Relaxed surfaces of Sr6CsNaNb16O32 (Pm)

Miller indices refer to the conventional cell with roughly a = 5.1 Å, b = 5.9 Å, c = 25.5 Å, beta = 90.1°. A slab's termination, or an adsorbate's site, needn't be the most stable one. Unless it was free, the lattice is the bulk crystal's, which may come from another functional.

A (001) slab (1 Cs, 1 Na, 16 Nb, 32 O and 6 Sr atoms), relaxed in r2SCAN with the first 38 atoms held:
56
Lattice="5.1041 0 0 0 5.8943 0 0 0 41.7187" pbc="T T F"
O 2.667 0 12.741
O 0.094 1.444 12.815
O 2.672 2.947 12.807
O 0.094 4.451 12.815
Sr 1.045 2.947 14.573
Sr 4.128 0 14.672
O 5.091 1.495 16.433
O 5.091 4.399 16.433
O 2.516 0 16.457
O 2.525 2.947 16.492
Nb 0.837 0 17.732
Nb 3.368 1.47 17.746
Nb 3.368 4.424 17.746
Nb 0.836 2.947 17.777
O 2.514 0 18.98
O 5.084 1.456 19.024
O 2.536 2.947 19.013
O 5.084 4.438 19.024
Sr 4.196 2.947 20.804
Na 1.116 0 20.886
O 2.601 0 22.668
O 0.067 1.497 22.659
O 2.638 2.947 22.706
O 0.067 4.397 22.659
Nb 4.311 0 23.887
Nb 1.778 1.468 23.928
Nb 1.778 4.426 23.928
Nb 4.316 2.947 23.986
O 2.627 0 25.182
O 2.621 2.947 25.226
O 0.062 1.44 25.253
O 0.062 4.455 25.253
Sr 1.022 2.947 27.007
Sr 4.1 0 27.108
O 2.519 0 28.913
O 5.072 1.494 28.866
O 2.508 2.947 28.924
O 5.072 4.4 28.866
Sr 0.948 0 8.609
O 2.648 0 10.198
O 0.12 1.469 10.218
O 0.12 4.425 10.218
O 2.649 2.947 10.28
Nb 4.353 0 11.474
Nb 1.821 1.484 11.507
Nb 4.344 2.947 11.488
Nb 1.821 4.41 11.507
Nb 0.834 0 30.188
Nb 3.356 1.477 30.187
Nb 0.813 2.947 30.207
Nb 3.356 4.417 30.187
O 2.524 0 31.395
O 5.06 1.468 31.404
O 2.52 2.947 31.426
O 5.06 4.427 31.404
Cs 4.247 2.947 33.58

A (12-1) slab (5 Cs, 5 Na, 80 Nb, 160 O and 30 Sr atoms), relaxed in r2SCAN with the first 102 atoms held:
280
Lattice="11.7877 0 0 -4.4463 25.5747 0 0 0 29.5213" pbc="T T F"
O -0.77 4.749 12.441
O 5.119 4.706 12.448
O 8.06 4.772 12.406
O 2.2 4.778 12.464
O 2.167 2.192 12.677
O 5.141 2.202 12.688
O 8.084 2.197 12.718
O 11.003 2.243 12.703
Sr 7.936 19.645 12.726
Sr 3.844 6.695 12.988
O -2.183 24.15 13.034
O 0.77 24.103 13.015
O 3.693 24.147 13.004
O 6.645 24.138 13.022
O -2.209 21.569 13.264
O 0.769 21.594 13.269
O 3.707 21.572 13.301
O 6.654 21.629 13.27
Nb 0.699 3.544 13.426
Nb 3.661 3.502 13.416
Nb 6.588 3.543 13.417
Nb 9.55 3.6 13.409
Sr 2.024 13.296 13.378
Nb 2.254 9.817 13.595
Nb -0.673 9.859 13.575
Nb 5.225 9.86 13.582
Nb 8.163 9.873 13.58
Sr 9.654 0.428 13.668
O 0.638 17.904 13.717
O -2.276 17.979 13.725
O 3.588 17.974 13.673
O 6.527 17.97 13.713
O 6.566 15.496 13.94
Sr 7.983 6.697 14.006
O -2.32 15.398 13.998
O 0.669 15.355 13.956
O 3.555 15.394 13.965
Sr -0.627 19.899 14.25
O 6.721 11.149 14.289
O 0.815 11.217 14.289
O 3.684 11.181 14.267
O 9.639 11.192 14.372
O 9.622 8.62 14.547
O 3.748 8.624 14.582
O 0.792 8.669 14.559
O 6.695 8.678 14.553
Na 2.007 0.611 14.667
Nb -0.824 16.708 14.686
Nb 2.112 16.762 14.685
Nb 5.071 16.774 14.679
Nb 8.007 16.762 14.688
Nb -2.198 23.034 14.845
Nb 0.766 23.047 14.83
Nb 6.663 23.047 14.836
Nb 3.697 23.078 14.84
O 3.64 5.029 14.945
Cs 5.332 13.339 14.874
O 0.699 4.962 14.988
O 6.597 5.006 14.98
O 9.567 5.034 15.003
O 9.534 2.449 15.217
O 0.721 2.459 15.227
O 6.583 2.499 15.242
O 3.664 2.453 15.258
Sr 3.516 19.901 15.266
Sr -0.577 6.951 15.527
O -0.727 24.403 15.543
O -3.65 24.36 15.554
O 2.225 24.394 15.562
O 5.184 24.406 15.574
O -0.713 21.829 15.84
O 5.159 21.825 15.804
O -3.651 21.85 15.808
O 2.234 21.885 15.809
Nb 5.13 3.856 15.948
Sr 9.392 13.552 15.917
Nb 2.168 3.799 15.956
Nb 8.067 3.8 15.966
Nb 11.028 3.758 15.955
Nb 0.805 10.116 16.121
Nb 3.743 10.13 16.12
Nb 6.694 10.115 16.114
Nb 9.621 10.073 16.135
Sr 5.234 0.684 16.208
O -0.832 18.23 16.213
O 2.107 18.226 16.253
O 5.092 18.236 16.264
O 8.005 18.16 16.257
Sr 3.562 6.953 16.545
O 8.037 15.611 16.495
O -0.865 15.651 16.505
O 5.048 15.654 16.538
O 2.146 15.752 16.479
O -0.736 11.438 16.807
O 2.301 11.406 16.828
O 8.183 11.473 16.828
Sr 6.741 20.155 16.789
O 5.219 11.448 16.911
O -0.672 8.88 17.122
O 2.275 8.935 17.092
O 5.202 8.876 17.086
O 8.16 8.925 17.099
Cs 2.882 13.186 7.39
O 3.586 15.73 8.483
O -3.678 21.939 8.488
Nb -0.684 9.476 8.584
Nb 2.261 9.516 8.599
Nb 8.158 9.526 8.593
Nb 5.224 9.561 8.581
O 0.719 17.32 8.792
O 6.551 17.339 8.796
O -2.317 17.369 8.814
Sr 7.988 19.225 9.029
Sr 4.967 6.13 9.085
O 0.771 10.871 9.141
O 0.694 14.744 9.078
O -2.241 14.761 9.136
O 6.503 14.767 9.106
O 3.743 10.843 9.208
O 9.652 10.837 9.211
O 6.663 8.178 9.299
O 3.758 8.279 9.335
O 6.686 10.837 9.289
O 0.805 8.301 9.434
O 9.629 8.255 9.382
Nb 8.064 16.102 9.634
Nb -0.857 16.175 9.628
Nb 5.196 16.159 9.606
Sr -0.703 12.893 9.681
Nb 2.012 16.109 9.655
Nb -2.225 22.461 9.808
Nb 6.677 22.466 9.822
Nb 0.768 22.6 9.86
Nb 3.707 22.575 9.864
O 0.684 4.427 10.02
O 6.58 4.602 10.034
Na 10.872 0.216 10.093
O 9.523 4.422 10.052
O 3.658 4.565 10.07
Sr 0.505 19.257 10.1
O 3.62 2.075 10.272
O 6.575 2.069 10.28
O 0.719 1.934 10.351
O 9.559 1.964 10.353
Sr 8.313 6.403 10.385
O 5.235 23.843 10.43
O -3.669 23.907 10.421
O -0.763 23.853 10.431
O 2.242 23.872 10.521
O 2.212 21.256 10.599
Sr 6.425 12.998 10.716
O -0.737 21.33 10.673
O 5.206 21.307 10.682
Nb 8.085 3.219 10.846
Nb 2.168 3.354 10.849
Nb 5.115 3.295 10.866
Nb 11.015 3.27 10.854
O -3.668 21.213 10.856
Nb 3.734 9.697 11.043
Nb 9.639 9.653 11.044
Sr 2.363 0.234 11.144
Nb 6.667 9.597 11.059
Nb 0.808 9.722 11.053
O 5.044 17.608 11.1
O 2.149 17.661 11.118
O 8.013 17.693 11.135
Sr 0.616 6.44 11.222
O -0.825 17.65 11.187
O -0.819 15.142 11.435
O 5.096 15.08 11.395
O 2.101 15.072 11.456
O 7.983 15.147 11.471
O 8.095 10.93 11.733
O -0.673 11.005 11.735
Sr 3.799 19.596 11.706
Na 6.419 0.358 11.812
O 2.267 10.999 11.841
O 5.247 10.977 11.776
O -0.659 8.479 11.95
O 2.256 8.417 11.952
O 5.193 8.434 11.967
O 8.169 8.387 11.999
Nb 3.596 16.422 12.131
Nb 6.539 16.506 12.149
Nb -2.299 16.501 12.155
Nb 0.633 16.462 12.168
Nb -3.666 22.817 12.323
Nb -0.717 22.782 12.307
Nb 2.222 22.779 12.33
Nb 5.192 22.785 12.308
Cs 9.489 13.112 12.554
Na 9.597 0.815 16.903
Nb 6.544 16.943 17.207
Nb -2.316 16.992 17.211
Nb 0.651 17.038 17.199
Nb 3.604 17.008 17.217
Nb -3.668 23.285 17.361
Nb -0.731 23.326 17.397
Nb 2.24 23.306 17.361
Nb 5.171 23.272 17.365
O -0.782 5.279 17.5
O 2.177 5.26 17.536
O 8.054 5.207 17.559
O 5.143 5.276 17.568
O 2.152 2.747 17.793
O 5.112 2.691 17.763
O 8.104 2.653 17.794
O 11.026 2.701 17.805
Cs 0.939 13.604 17.8
Sr -0.93 20.159 17.799
O 3.737 24.635 18.104
O 6.621 24.632 18.078
O -2.203 24.624 18.196
O 0.737 24.673 18.161
Sr 6.791 7.289 18.33
O 3.699 22.087 18.277
O 6.643 22.058 18.331
O -2.189 22.111 18.37
O 0.724 22.065 18.374
Nb 3.644 4.045 18.493
Nb 6.597 3.997 18.483
Nb 0.708 4.116 18.473
Nb 9.543 4.054 18.486
Sr 5.064 13.649 18.455
Nb -0.671 10.408 18.692
Nb 2.277 10.351 18.665
Nb 5.206 10.389 18.704
Nb 8.165 10.467 18.683
O 6.547 18.515 18.695
Sr 0.778 0.911 18.814
O 3.646 18.405 18.906
O -2.354 18.468 18.86
O 0.671 18.537 18.921
Sr -0.915 7.279 19.1
O 3.643 15.842 19.058
O 6.529 15.793 19.076
O -2.307 15.935 19.084
O 0.611 15.987 19.062
O 3.756 11.704 19.214
O 9.654 11.718 19.196
O 6.642 11.814 19.194
Sr 2.372 20.449 19.316
O 0.813 11.478 19.414
O 0.811 8.994 19.48
O 3.734 9.18 19.52
O 6.717 9.328 19.531
O 9.636 9.257 19.466
Nb 2.143 17.164 19.679
Nb 5.107 17.212 19.718
Nb 7.99 17.238 19.694
Nb -0.845 17.251 19.682
Sr 8.214 1.017 19.795
Na 4.908 1.087 19.77
Nb -2.331 23.466 19.945
Nb 0.855 23.528 19.919
Nb 3.735 23.455 19.899
Nb 6.59 23.503 19.896
O 6.586 5.455 20.072
O 9.534 5.503 20.12
O 3.635 5.485 20.153
O 0.732 5.578 20.2
O 3.66 2.909 20.327
O 0.686 2.959 20.277
O 6.591 2.881 20.369
O 9.554 2.96 20.367
O 2.178 24.888 20.42
Sr 2.419 7.598 20.513
Sr 6.666 20.369 20.523
O -3.664 24.784 20.488
O 5.141 24.779 20.5
O -3.683 22.235 20.674
O 5.177 22.197 20.651
O 2.176 22.31 20.71
Cs 8.53 13.6 20.831
Nb 2.177 4.215 20.945
Nb 5.123 4.259 20.934
Nb 8.064 4.299 20.941
Nb 11.021 4.276 20.949
O -0.724 23.845 21.038
O 6.561 17.703 21.054

A (100) slab (2 Cs, 2 Na, 32 Nb, 64 O and 12 Sr atoms), relaxed in r2SCAN with the first 40 atoms held:
112
Lattice="5.8943 0 0 0 25.4455 0 0 0 28.1854" pbc="T T F"
Nb 0 9.319 12.339
Nb 2.947 9.376 12.321
Nb 0 22.343 12.36
Nb 2.947 22.388 12.359
Sr 2.947 6.173 12.534
Na 0 0.052 12.635
Sr 0 12.802 12.601
Sr 2.947 19.184 12.572
Nb 1.468 3.095 13.294
Nb 4.426 3.095 13.294
Nb 1.472 16.12 13.345
Nb 4.422 16.12 13.345
O 0 8.081 14.029
O 2.947 8.091 14.018
O 0 10.643 13.999
O 2.947 10.576 13.985
O 0 21.071 14.04
O 2.947 21.105 14.05
O 0 23.593 14.036
O 0 1.836 14.119
O 0 4.35 14.141
O 2.947 4.394 14.135
O 2.947 23.627 14.058
O 2.947 1.874 14.156
O 0 14.795 14.163
O 2.947 14.936 14.159
O 0 17.355 14.196
O 2.947 17.421 14.201
Nb 1.478 9.365 14.866
Nb 4.416 9.365 14.866
Nb 1.47 22.36 14.891
Nb 4.424 22.36 14.891
Sr 0 6.277 15.612
Cs 2.947 12.698 15.586
Sr 0 19.287 15.654
Sr 2.947 25.419 15.715
Nb 0 3.057 15.826
Nb 2.947 3.156 15.831
Nb 0 16.069 15.886
Nb 2.947 16.135 15.885
Nb 1.475 3.084 8.313
Nb 4.42 3.084 8.313
Nb 1.484 16.192 8.356
Nb 4.41 16.192 8.356
O 0 1.84 8.977
O 2.947 1.813 9.03
O 2.947 4.349 8.964
O 0 4.373 9.004
O 0 14.918 8.954
O 2.947 14.921 8.97
O 0 17.442 9.076
O 2.947 17.417 9.084
Cs 2.947 12.158 9.68
Sr 0 6.36 10.549
Sr 0 19.39 10.602
Nb 2.947 3.14 10.75
Sr 2.947 25.335 10.742
Nb 0 3.058 10.754
Nb 0 16.078 10.805
Nb 2.947 16.097 10.808
O 1.499 1.814 11.585
O 4.396 1.814 11.585
O 1.433 4.421 11.567
O 4.461 4.421 11.567
O 1.473 8 11.58
O 4.422 8 11.58
O 1.432 10.62 11.624
O 4.463 10.62 11.624
O 1.459 14.817 11.645
O 4.435 14.817 11.645
O 1.441 17.418 11.621
O 4.453 17.418 11.621
O 1.477 21.019 11.62
O 4.418 21.019 11.62
O 1.474 23.636 11.609
O 4.42 23.636 11.609
O 1.482 1.833 16.555
O 4.413 1.833 16.555
O 1.476 4.463 16.571
O 4.419 4.463 16.571
O 1.507 8.049 16.617
O 4.388 8.049 16.617
O 1.404 10.634 16.586
O 4.49 10.634 16.586
O 1.474 17.457 16.615
O 4.421 17.457 16.615
O 1.504 21.037 16.625
O 4.39 21.037 16.625
O 1.455 23.63 16.608
O 4.439 23.63 16.608
O 1.422 14.839 16.681
O 4.472 14.839 16.681
Nb 0 9.351 17.423
Nb 2.947 9.426 17.41
Sr 0 12.863 17.398
Nb 0 22.345 17.436
Nb 2.947 22.378 17.439
Na 0 0.164 17.506
Sr 2.947 6.114 17.637
Sr 2.947 19.086 17.658
O 2.947 10.72 19.128
O 0 10.768 19.089
O 0 8.215 19.249
O 2.947 8.18 19.188
O 0 21.117 19.217
O 2.947 21.084 19.202
O 0 23.636 19.162
O 2.947 23.606 19.205
Nb 1.473 9.501 19.845
Nb 4.421 9.501 19.845
Nb 1.463 22.383 19.87
Nb 4.432 22.383 19.87

A (121) slab (5 Cs, 5 Na, 80 Nb, 160 O and 30 Sr atoms), relaxed in r2SCAN with the first 102 atoms held:
280
Lattice="11.7877 0 0 4.3939 25.5716 0 0 0 29.3022" pbc="T T F"
O 5.114 0.923 12.295
O 8.089 0.93 12.307
O 11.032 0.918 12.336
O 2.162 0.967 12.329
O 11.007 3.505 12.541
O 8.066 3.431 12.569
O 2.177 3.475 12.571
O 5.147 3.499 12.599
Sr 9.392 11.919 12.647
O 5.202 7.104 12.864
O 8.16 7.149 12.886
O 11.116 7.101 12.899
O 2.275 7.16 12.882
Sr 5.208 24.568 12.916
O 2.301 9.634 13.113
O 8.183 9.7 13.127
O 11.052 9.67 13.099
O 5.219 9.659 13.203
Nb 3.647 2.098 13.297
Nb 6.608 2.059 13.279
Nb 9.535 2.099 13.288
Nb 0.71 2.157 13.291
Sr 3.516 18.271 13.269
Sr 6.791 5.274 13.493
Nb 6.663 21.439 13.473
Nb 9.59 21.424 13.479
Nb 12.553 21.44 13.467
Nb 3.697 21.469 13.483
O 8.037 13.822 13.622
O 10.923 13.859 13.64
O 13.934 13.964 13.635
O 5.048 13.855 13.672
O 5.092 16.44 13.917
O 8.005 16.368 13.895
O 10.956 16.445 13.866
O 13.895 16.433 13.904
Na 9.349 24.549 13.931
Cs 12.7 11.664 14.122
O 5.159 20.049 14.179
O 11.074 20.046 14.215
O 8.137 20.073 14.188
O 14.022 20.107 14.196
O 8.138 22.583 14.438
O 11.061 22.628 14.436
Sr 10.93 5.074 14.491
O 5.184 22.625 14.466
O 14.012 22.616 14.452
Nb 6.543 15.003 14.607
Nb 3.587 15.056 14.619
Nb 9.479 15.056 14.617
Nb 12.438 15.069 14.613
Nb 5.201 8.213 14.709
Nb 2.274 8.258 14.697
Nb 8.172 8.257 14.704
Nb 11.111 8.271 14.705
O 0.694 0.669 14.834
O 3.668 0.677 14.847
Sr 6.741 18.217 14.813
O 6.612 0.665 14.876
O 9.53 0.714 14.869
O 0.727 3.246 15.139
O 3.646 3.178 15.109
O 9.545 3.222 15.111
O 6.587 3.252 15.081
Sr 4.972 11.665 15.186
O 6.696 6.847 15.439
O 3.74 6.896 15.425
O 9.643 6.907 15.421
O 12.569 6.851 15.404
Sr 12.575 24.315 15.455
O 6.632 9.417 15.638
O 3.763 9.447 15.667
O 9.669 9.381 15.653
O 12.586 9.406 15.743
Nb 2.188 1.806 15.818
Nb 5.115 1.846 15.828
Nb 11.014 1.845 15.837
Nb 8.078 1.904 15.831
Sr 10.884 18.018 15.809
Sr 2.371 5.021 16.033
Nb 5.17 21.171 16.019
Nb 8.133 21.187 16.007
Nb 11.064 21.216 16.023
Nb 14.031 21.186 16.013
O 3.617 13.569 16.162
O 6.503 13.606 16.179
O 12.415 13.602 16.212
O 9.514 13.71 16.175
O 3.585 16.114 16.434
O 6.535 16.192 16.405
O 9.474 16.18 16.444
O 12.459 16.187 16.457
Na 4.929 24.296 16.471
Cs 8.28 11.411 16.661
O 3.716 19.82 16.728
O 12.527 19.796 16.718
O 9.602 19.854 16.736
O 6.654 19.793 16.755
O 15.505 22.33 16.977
O 6.64 22.374 16.975
O 9.592 22.362 16.992
O 12.552 22.371 17.006
Cs 9.327 12.165 7.561
Sr 12.26 18.522 8.262
Nb 6.662 21.885 8.489
Nb 9.598 21.883 8.478
Nb 15.489 21.942 8.495
Nb 12.572 21.955 8.494
O 10.946 14.287 8.691
O 8.038 14.214 8.842
O 5.037 14.257 8.766
O 13.877 14.26 8.753
O 8.021 16.642 8.925
O 5.053 16.744 8.914
O 10.956 16.777 8.895
O 13.883 16.877 8.91
O 11.097 20.547 9.041
O 13.999 20.499 8.952
O 5.182 20.557 9.051
O 8.137 20.576 9.108
O 5.212 23.095 9.306
O 11.063 23.1 9.314
O 8.127 23.151 9.279
Sr 7.919 5.389 9.4
Nb 6.454 15.38 9.437
O 14.031 23.076 9.388
Na 6.428 25.059 9.359
Nb 3.567 15.445 9.513
Nb 9.531 15.381 9.471
Nb 12.427 15.459 9.539
Nb 5.206 8.65 9.696
Nb 2.264 8.693 9.699
Nb 8.207 8.761 9.715
Nb 11.115 8.812 9.729
Sr 3.826 18.604 9.676
O 9.52 1.24 9.924
O 6.57 1.256 9.918
O 0.72 1.131 9.977
O 3.668 1.11 9.967
O 3.631 3.616 10.127
O 0.675 3.597 10.152
O 6.61 3.728 10.185
O 9.525 3.765 10.158
O 9.635 7.345 10.192
Sr 13.816 12.365 10.168
O 6.733 7.35 10.297
O 12.562 7.413 10.3
O 3.743 7.381 10.354
O 3.7 9.933 10.411
Sr 7.919 18.447 10.418
Sr 9.712 24.863 10.409
O 6.716 9.849 10.472
O 12.621 10 10.525
O 9.636 9.974 10.633
Nb 2.172 2.324 10.716
Nb 8.063 2.339 10.739
Nb 11.029 2.262 10.697
Nb 5.118 2.405 10.729
Sr 11.236 5.449 10.923
Nb 5.19 21.664 10.937
Nb 11.085 21.661 10.936
Nb 14.015 21.64 10.958
Nb 8.124 21.708 10.958
O 3.554 14.126 11.145
O 12.448 14.067 11.146
O 6.597 14.236 11.139
Na 13.748 24.839 11.078
O 9.436 14.09 11.178
O 6.573 16.645 11.343
O 9.473 16.619 11.33
O 12.392 16.593 11.327
O 3.588 16.689 11.319
Cs 5.382 11.951 11.45
O 6.672 20.346 11.638
O 9.577 20.298 11.626
O 12.552 20.302 11.648
O 3.71 20.285 11.662
Sr 3.567 5.311 11.758
O 12.561 22.817 11.868
O 6.646 22.865 11.888
O 9.611 22.859 11.907
O 15.49 22.852 11.875
Nb 10.944 15.242 12.071
Nb 5.08 15.334 12.077
Nb 8.003 15.312 12.134
Nb 13.896 15.326 12.085
Nb 3.749 8.525 12.19
Nb 6.692 8.498 12.166
Nb 9.623 8.47 12.188
Nb 12.595 8.51 12.175
Sr 11.103 18.432 12.262
Sr 6.549 4.872 17.046
Nb 13.915 14.714 17.132
Nb 5.062 14.778 17.124
Nb 10.962 14.795 17.13
Nb 3.754 8.041 17.241
Nb 9.651 8.007 17.227
Nb 12.567 7.969 17.227
Nb 8.018 14.815 17.157
Nb 6.683 8.043 17.251
O 8.055 0.435 17.402
O 5.097 0.486 17.448
O 2.18 0.441 17.459
O 11.035 0.384 17.455
O 2.157 3.028 17.63
O 5.125 3.002 17.64
Sr 14.091 17.934 17.584
O 10.992 2.941 17.663
O 8.091 3.007 17.685
Sr 12.574 11.217 17.878
O 8.169 6.631 17.99
O 2.269 6.663 17.993
O 5.226 6.71 17.987
O 11.105 6.707 18.03
O 2.241 9.206 18.14
O 11.12 9.213 18.136
Sr 8.162 24.034 18.105
O 5.224 9.187 18.189
O 8.168 9.159 18.253
Nb 0.695 1.647 18.37
Nb 6.587 1.638 18.369
Nb 9.533 1.587 18.357
Nb 3.648 1.712 18.36
Sr 6.429 17.79 18.381
Nb 3.704 20.891 18.574
Nb 9.607 20.916 18.564
Nb 12.537 20.92 18.58
Nb 6.631 20.954 18.586
O 10.985 13.242 18.731
O 13.88 13.232 18.749
O 5.103 13.338 18.743
O 8.007 13.293 18.76
Sr 9.758 4.846 18.872
O 5.056 15.844 19.044
O 13.915 15.789 18.99
O 10.959 15.833 19.085
O 8.047 15.906 19.138
O 8.129 19.485 19.134
O 11.054 19.545 19.104
O 5.191 19.627 19.145
Na 12.087 23.972 19.096
O 14.004 19.652 19.171
Sr 15.473 23.981 19.212
O 5.153 22.121 19.339
O 13.995 22.147 19.329
O 8.128 22.024 19.395
O 11.061 22.022 19.375
Sr 2.01 4.771 19.625
Nb 9.525 14.429 19.61
Nb 3.616 14.458 19.563
Nb 6.52 14.484 19.62
Nb 12.421 14.462 19.592
Nb 8.151 7.776 19.829
Nb 2.294 7.946 19.807
Nb 5.216 7.876 19.78
Nb 11.117 7.965 19.844
Sr 9.735 17.846 19.834
O 3.625 0.257 19.93
O 0.697 0.242 20.035
O 6.594 0.217 19.98
O 9.522 0.176 20.039
Sr 8.03 10.881 20.112
O 9.519 2.744 20.189
O 0.684 2.798 20.233
O 6.568 2.771 20.263
O 3.662 2.858 20.325
O 3.741 6.436 20.373
O 6.658 6.505 20.42
O 9.688 6.624 20.443
O 12.616 6.684 20.414
O 9.562 9.117 20.526
O 12.611 9.184 20.483
O 6.724 9.017 20.598
O 3.749 8.965 20.664
Nb 2.172 1.436 20.828
Nb 5.107 1.381 20.812
Nb 8.051 1.424 20.819
Nb 11.005 1.464 20.838
Sr 5.334 4.783 21.037
Cs 2.441 11.038 21.965
